Relaxed crystal structures

Ti6IrPb (Pm-3), relaxed in r2SCAN:
{"group": "Pm-3", "cell": {"a": 5.127}, "sites": [["Ti", "6f", 0.235, 0, 0.5], ["Ir", "1a", 0, 0, 0], ["Pb", "1b", 0.5, 0.5, 0.5]]}

Nb6PbSn (Pm-3), relaxed in r2SCAN:
{"group": "Pm-3", "cell": {"a": 5.327}, "sites": [["Nb", "6f", 0.2455, 0, 0.5], ["Sn", "1a", 0, 0, 0], ["Pb", "1b", 0.5, 0.5, 0.5]]}

Nb6GaPb (Pm-3), relaxed in r2SCAN:
{"group": "Pm-3", "cell": {"a": 5.262}, "sites": [["Nb", "6f", 0.2404, 0, 0.5], ["Ga", "1a", 0, 0, 0], ["Pb", "1b", 0.5, 0.5, 0.5]]}

Nb6PbSb (Pm-3), relaxed in r2SCAN:
{"group": "Pm-3", "cell": {"a": 5.317}, "sites": [["Nb", "6f", 0.2447, 0, 0.5], ["Sb", "1a", 0, 0, 0], ["Pb", "1b", 0.5, 0.5, 0.5]]}

La6PbSn (Fm-3m), relaxed in r2SCAN:
{"group": "Fm-3m", "cell": {"a": 10.14}, "sites": [["La", "24d", 0, 0.25, 0.25], ["Sn", "4a", 0, 0, 0], ["Pb", "4b", 0.5, 0.5, 0.5]]}

La6PbBi (Fm-3m), relaxed in r2SCAN:
{"group": "Fm-3m", "cell": {"a": 10.161}, "sites": [["La", "24d", 0, 0.25, 0.25], ["Bi", "4a", 0, 0, 0], ["Pb", "4b", 0.5, 0.5, 0.5]]}

La6CdPb (Fm-3m), relaxed in r2SCAN:
{"group": "Fm-3m", "cell": {"a": 10.168}, "sites": [["La", "24d", 0, 0.25, 0.25], ["Cd", "4a", 0, 0, 0], ["Pb", "4b", 0.5, 0.5, 0.5]]}

Nb6PbBi (Pm-3), relaxed in r2SCAN:
{"group": "Pm-3", "cell": {"a": 5.354}, "sites": [["Nb", "6f", 0.2477, 0, 0.5], ["Bi", "1a", 0, 0, 0], ["Pb", "1b", 0.5, 0.5, 0.5]]}

Nb6AuPb (Pm-3), relaxed in r2SCAN:
{"group": "Pm-3", "cell": {"a": 5.282}, "sites": [["Nb", "6f", 0.2431, 0, 0.5], ["Au", "1a", 0, 0, 0], ["Pb", "1b", 0.5, 0.5, 0.5]]}

Nb6HgPb (Pm-3), relaxed in r2SCAN:
{"group": "Pm-3", "cell": {"a": 5.314}, "sites": [["Nb", "6f", 0.2477, 0, 0.5], ["Hg", "1a", 0, 0, 0], ["Pb", "1b", 0.5, 0.5, 0.5]]}

Ti6PbSb (Pm-3), relaxed in r2SCAN:
{"group": "Pm-3", "cell": {"a": 5.273}, "sites": [["Ti", "6f", 0.2493, 0, 0.5], ["Sb", "1a", 0, 0, 0], ["Pb", "1b", 0.5, 0.5, 0.5]]}

Zr6PbBi (Pm-3), relaxed in PBEsol:
{"group": "Pm-3", "cell": {"a": 5.617}, "sites": [["Zr", "6f", 0.2516, 0, 0.5], ["Bi", "1a", 0, 0, 0], ["Pb", "1b", 0.5, 0.5, 0.5]]}

Zr6PbBi (Pm-3), relaxed in r2SCAN:
{"group": "Pm-3", "cell": {"a": 5.688}, "sites": [["Zr", "6f", 0.2516, 0, 0.5], ["Bi", "1a", 0, 0, 0], ["Pb", "1b", 0.5, 0.5, 0.5]]}

Hf6PbBi (Pm-3), relaxed in PBEsol:
{"group": "Pm-3", "cell": {"a": 5.576}, "sites": [["Hf", "6f", 0.2511, 0, 0.5], ["Bi", "1a", 0, 0, 0], ["Pb", "1b", 0.5, 0.5, 0.5]]}

Zr6PbSn (Pm-3), relaxed in PBEsol:
{"group": "Pm-3", "cell": {"a": 5.589}, "sites": [["Zr", "6f", 0.2486, 0, 0.5], ["Sn", "1a", 0, 0, 0], ["Pb", "1b", 0.5, 0.5, 0.5]]}

Hf6PbSn (Pm-3), relaxed in r2SCAN:
{"group": "Pm-3", "cell": {"a": 5.591}, "sites": [["Hf", "6f", 0.2489, 0, 0.5], ["Sn", "1a", 0, 0, 0], ["Pb", "1b", 0.5, 0.5, 0.5]]}

Hf6PbSn (Pm-3), relaxed in PBEsol:
{"group": "Pm-3", "cell": {"a": 5.541}, "sites": [["Hf", "6f", 0.2489, 0, 0.5], ["Sn", "1a", 0, 0, 0], ["Pb", "1b", 0.5, 0.5, 0.5]]}
